Relaxed structures: R-3c LaAlO3(01-12) on P4/nmm LiOH(001)

2 cells of LaAlO3(01-12) on 5 of LiOH(001), with [20-2-1] along [120]; the film is strained by +3.8% and +3.6% in the plane and −2.3% along its normal. The learned potential PET-MAD placed the film on the substrate, for up to three pairs of terminations. DFT then relaxed up to 6 Å on each side of the interface, with the rest of the substrate held and the rest of the film rigid, and the same atoms of each slab alone.

The interface (20 Al, 50 H, 20 La, 50 Li and 110 O atoms), relaxed in r2SCAN+rVV10:
250
Lattice="3.5046 7.0091 0 -7.0091 3.5046 0 0 0 53.76" pbc="T T F"
H -0.001 1.744 7.297
H -3.505 5.248 7.297
H -0.001 5.248 7.297
H -3.505 8.753 7.297
H 0 8.753 7.297
O 0.003 1.748 8.253
O -3.501 5.253 8.253
O 0.003 5.253 8.253
O -3.501 8.757 8.253
O 0.003 8.757 8.253
Li -1.751 1.75 9.093
Li -3.503 3.501 9.094
Li 0.002 3.501 9.094
Li -5.255 5.254 9.093
Li -1.751 5.254 9.093
Li 1.754 5.254 9.093
Li -3.503 7.006 9.094
Li 0.002 7.006 9.094
Li -1.751 8.759 9.093
Li -3.503 10.51 9.094
O -5.253 3.502 9.937
O -1.749 3.502 9.937
O -5.253 7.006 9.937
O -1.749 7.006 9.937
O 1.756 7.006 9.937
H -5.268 3.493 10.896
H -1.763 3.493 10.896
H 1.741 3.493 10.896
H -1.763 6.997 10.896
H 1.742 6.997 10.896
H -0.009 1.746 11.373
H -3.513 5.251 11.373
H -0.009 5.251 11.373
H -3.513 8.755 11.373
H -0.009 8.755 11.373
O -3.505 1.752 12.333
O 0 1.752 12.333
O -3.505 5.257 12.333
O 0 5.257 12.333
O -3.505 8.761 12.333
Li 0 0 13.175
Li -1.752 1.752 13.175
Li -3.505 3.505 13.175
Li 0 3.505 13.175
Li -5.257 5.257 13.175
Li -1.752 5.257 13.175
Li 1.752 5.257 13.175
Li -3.505 7.009 13.175
Li 0 7.009 13.175
Li -1.752 8.761 13.175
O -5.257 3.505 14.017
O -1.752 3.505 14.017
O 1.752 3.505 14.017
O -1.752 7.009 14.017
O 1.752 7.009 14.017
H -5.257 3.505 14.981
H -1.752 3.505 14.981
H 1.752 3.505 14.981
H -1.752 7.009 14.981
H 1.752 7.009 14.981
H -3.505 1.752 15.455
H 0 1.752 15.455
H -3.505 5.257 15.455
H 0 5.257 15.455
H -3.505 8.761 15.455
O -3.505 1.752 16.419
O 0 1.752 16.419
O -3.505 5.257 16.419
O 0 5.257 16.419
O -3.505 8.761 16.419
Li 0 0 17.262
Li -1.752 1.752 17.262
Li -3.505 3.505 17.262
Li 0 3.505 17.262
Li -5.257 5.257 17.262
Li -1.752 5.257 17.262
Li 1.752 5.257 17.262
Li -3.505 7.009 17.262
Li 0 7.009 17.262
Li -1.752 8.761 17.262
O -5.257 3.505 18.104
O -1.752 3.505 18.104
O 1.752 3.505 18.104
O -1.752 7.009 18.104
O 1.752 7.009 18.104
H -5.257 3.505 19.068
H -1.752 3.505 19.068
H 1.752 3.505 19.068
H -1.752 7.009 19.068
H 1.752 7.009 19.068
H -3.505 1.752 19.542
H 0 1.752 19.542
H -3.505 5.257 19.542
H 0 5.257 19.542
H -3.505 8.761 19.542
O -3.505 1.752 20.506
O 0 1.752 20.506
O -3.505 5.257 20.506
O 0 5.257 20.506
O -3.505 8.761 20.506
Li 0 0 21.348
Li -1.752 1.752 21.348
Li -3.505 3.505 21.348
Li 0 3.505 21.348
Li -5.257 5.257 21.348
Li -1.752 5.257 21.348
Li 1.752 5.257 21.348
Li -3.505 7.009 21.348
Li 0 7.009 21.348
Li -1.752 8.761 21.348
O -5.257 3.505 22.19
O -1.752 3.505 22.19
O 1.752 3.505 22.19
O -1.752 7.009 22.19
O 1.752 7.009 22.19
H -1.791 3.479 23.15
H 1.73 7.051 23.149
H -5.244 3.512 23.151
H 1.727 3.484 23.15
H -1.724 6.968 23.151
H 0.028 1.723 23.616
H -0.057 5.184 23.605
H -3.525 5.629 23.631
H -0.213 8.568 23.561
H -3.26 8.543 23.785
O -0.063 8.668 24.504
O 0.03 1.723 24.578
O 0.006 5.211 24.564
O -3.524 5.402 24.565
O -3.435 8.688 24.719
Li -3.548 3.502 25.113
Li 1.776 5.267 25.219
Li -1.816 1.7 25.32
Li -6.807 3.475 25.344
Li -0.102 3.46 25.373
Li -5.225 5.255 25.39
Li -1.785 5.251 25.396
Li -0.049 6.978 25.401
Li -3.463 7.03 25.71
Li -1.672 8.748 25.702
O -1.92 3.402 26.107
O 1.684 6.95 26.22
O -5.056 3.596 26.3
O -1.682 6.946 26.361
O 1.632 3.531 26.495
H -1.505 3.832 26.946
H 2.36 7.159 26.896
H 1.255 2.954 27.178
H -1.612 6.55 27.246
H -2.698 10.101 27.39
O -3.418 9.834 28.024
O -1.264 4.721 28.103
La -3.682 3.842 28.203
La 1.231 5.469 28.33
O -5.517 4.702 29.665
O -1.149 9.119 29.688
Al -3 9.982 29.802
O 0.561 3.791 29.89
Al -1.259 4.689 29.893
O -0.288 6.469 29.87
O -2.202 2.904 30.042
O -3.083 5.55 30.017
O 2.144 7.303 30.032
O -4.015 8.139 30.029
Al -4.794 6.39 30.097
Al 0.457 8.186 30.095
La -0.412 2.043 31.65
La -2.165 7.3 31.633
O -1.127 4.769 31.732
O -2.829 10.032 31.671
La -3.915 3.785 31.79
La 1.338 5.542 31.815
O -4.984 6.277 31.838
O 0.228 8.149 31.836
O -2.069 2.89 33.44
O -3.823 8.151 33.41
O -3.077 5.473 33.493
O 2.184 7.228 33.46
Al -1.296 4.682 33.601
Al -4.793 6.418 33.631
Al 0.454 8.192 33.631
Al -3.032 9.94 33.588
O 0.506 3.893 33.728
O -1.247 9.15 33.728
O -5.762 4.721 33.766
O -0.505 6.473 33.766
La -0.434 2.053 35.447
La -3.905 3.806 35.446
O -1.49 4.582 35.449
La 1.352 5.558 35.446
O -4.602 6.536 35.447
La -2.186 7.31 35.447
O 0.654 8.288 35.447
O -3.242 9.839 35.449
O -5.58 4.641 37.131
O -0.324 6.393 37.131
O 0.413 3.721 37.169
O -1.339 8.978 37.169
Al -1.294 4.687 37.294
Al -4.799 6.439 37.294
Al 0.458 8.192 37.294
Al -3.046 9.944 37.294
O -3.002 5.656 37.42
O 2.255 7.408 37.42
O -2.261 2.979 37.458
O -4.013 8.236 37.458
La -0.403 2.064 39.138
La -3.942 3.815 39.139
O -1.101 4.794 39.139
La 1.315 5.568 39.139
O -4.998 6.344 39.141
La -2.155 7.32 39.138
O 0.259 8.096 39.141
O -2.854 10.051 39.139
O -2.079 2.899 40.823
O -3.832 8.156 40.823
O -3.095 5.483 40.861
O 2.162 7.235 40.861
Al -1.298 4.697 40.986
Al -4.802 6.449 40.986
Al 0.455 8.202 40.986
Al -3.05 9.954 40.986
O 0.499 3.914 41.112
O -1.253 9.17 41.112
O -5.769 4.741 41.15
O -0.512 6.494 41.15
La -3.936 3.842 42.775
La 1.321 5.595 42.775
O -4.556 6.556 42.753
O 0.701 8.308 42.753
O -1.499 4.6 42.909
O -3.251 9.857 42.909
La -0.409 2.1 42.957
La -2.162 7.357 42.957
O -5.59 4.764 44.533
Al -4.766 6.476 44.49
O -0.333 6.516 44.533
Al 0.491 8.228 44.49
O 0.546 3.81 44.558
O -1.206 9.067 44.558
O -2.339 2.926 44.848
Al -1.528 4.628 44.803
O -3.18 5.535 44.825
O 2.077 7.287 44.825
O -4.091 8.183 44.848
Al -3.281 9.885 44.803
La -4.302 3.708 46.256
La 0.955 5.46 46.256
O -1.031 4.808 46.522
O -2.783 10.065 46.522

The strained slab of R-3c LaAlO3(01-12) alone (20 Al, 20 La and 60 O atoms), relaxed in r2SCAN+rVV10:
100
Lattice="3.5046 7.0091 0 -7.0091 3.5046 0 0 0 32" pbc="T T F"
O -1.585 4.559 6.761
O -3.338 9.816 6.761
La -3.592 3.898 7.03
La 1.665 5.65 7.03
O -5.492 4.71 8.418
O -0.235 6.462 8.418
O 0.611 3.856 8.453
Al -1.09 4.747 8.48
O -1.141 9.113 8.453
Al -2.842 10.004 8.48
O -3.112 5.569 8.748
O 2.145 7.321 8.748
O -2.229 2.866 8.773
Al -4.815 6.412 8.805
O -3.982 8.123 8.773
Al 0.442 8.164 8.805
La -0.42 2.031 10.338
La -2.172 7.287 10.338
O -1.065 4.788 10.378
O -2.817 10.044 10.378
La -3.893 3.793 10.511
La 1.364 5.545 10.511
O -5.036 6.318 10.542
O 0.221 8.07 10.542
O -2.067 2.896 12.116
O -3.82 8.153 12.116
O -3.064 5.483 12.169
O 2.193 7.235 12.169
Al -1.27 4.686 12.287
Al -4.803 6.425 12.332
Al 0.454 8.177 12.332
Al -3.022 9.943 12.287
O 0.512 3.892 12.432
O -1.24 9.149 12.432
O -5.756 4.72 12.47
O -0.499 6.472 12.47
La -0.427 2.052 14.151
La -3.898 3.805 14.151
O -1.484 4.58 14.153
La 1.359 5.557 14.151
O -4.596 6.535 14.151
La -2.18 7.309 14.151
O 0.661 8.287 14.151
O -3.236 9.837 14.153
O -5.574 4.64 15.835
O -0.317 6.392 15.835
O 0.419 3.719 15.873
O -1.333 8.976 15.873
Al -1.288 4.686 15.998
Al -4.793 6.438 15.998
Al 0.464 8.19 15.998
Al -3.04 9.943 15.998
O -2.996 5.654 16.124
O 2.261 7.407 16.124
O -2.254 2.978 16.163
O -4.007 8.234 16.163
La -0.397 2.062 17.843
La -3.935 3.814 17.843
O -1.095 4.793 17.843
La 1.322 5.566 17.843
O -4.992 6.343 17.845
La -2.149 7.319 17.843
O 0.265 8.095 17.845
O -2.847 10.049 17.843
O -2.073 2.897 19.527
O -3.825 8.154 19.527
O -3.088 5.482 19.566
O 2.168 7.234 19.566
Al -1.292 4.696 19.69
Al -4.796 6.448 19.69
Al 0.461 8.2 19.69
Al -3.044 9.953 19.69
O 0.505 3.912 19.816
O -1.247 9.169 19.816
O -5.762 4.74 19.855
O -0.505 6.492 19.855
La -3.929 3.841 21.479
La 1.328 5.593 21.479
O -4.55 6.554 21.458
O 0.707 8.307 21.458
O -1.492 4.599 21.613
O -3.245 9.856 21.613
La -0.403 2.099 21.662
La -2.155 7.355 21.662
O -5.584 4.763 23.237
Al -4.759 6.474 23.194
O -0.327 6.515 23.237
Al 0.498 8.227 23.194
O 0.553 3.809 23.263
O -1.2 9.066 23.263
Al -1.522 4.627 23.507
O -3.174 5.534 23.529
O 2.083 7.286 23.529
Al -3.274 9.884 23.507
O -2.333 2.925 23.552
O -4.085 8.181 23.552
La -4.295 3.707 24.96
La 0.962 5.459 24.96
O -1.024 4.806 25.227
O -2.777 10.063 25.227
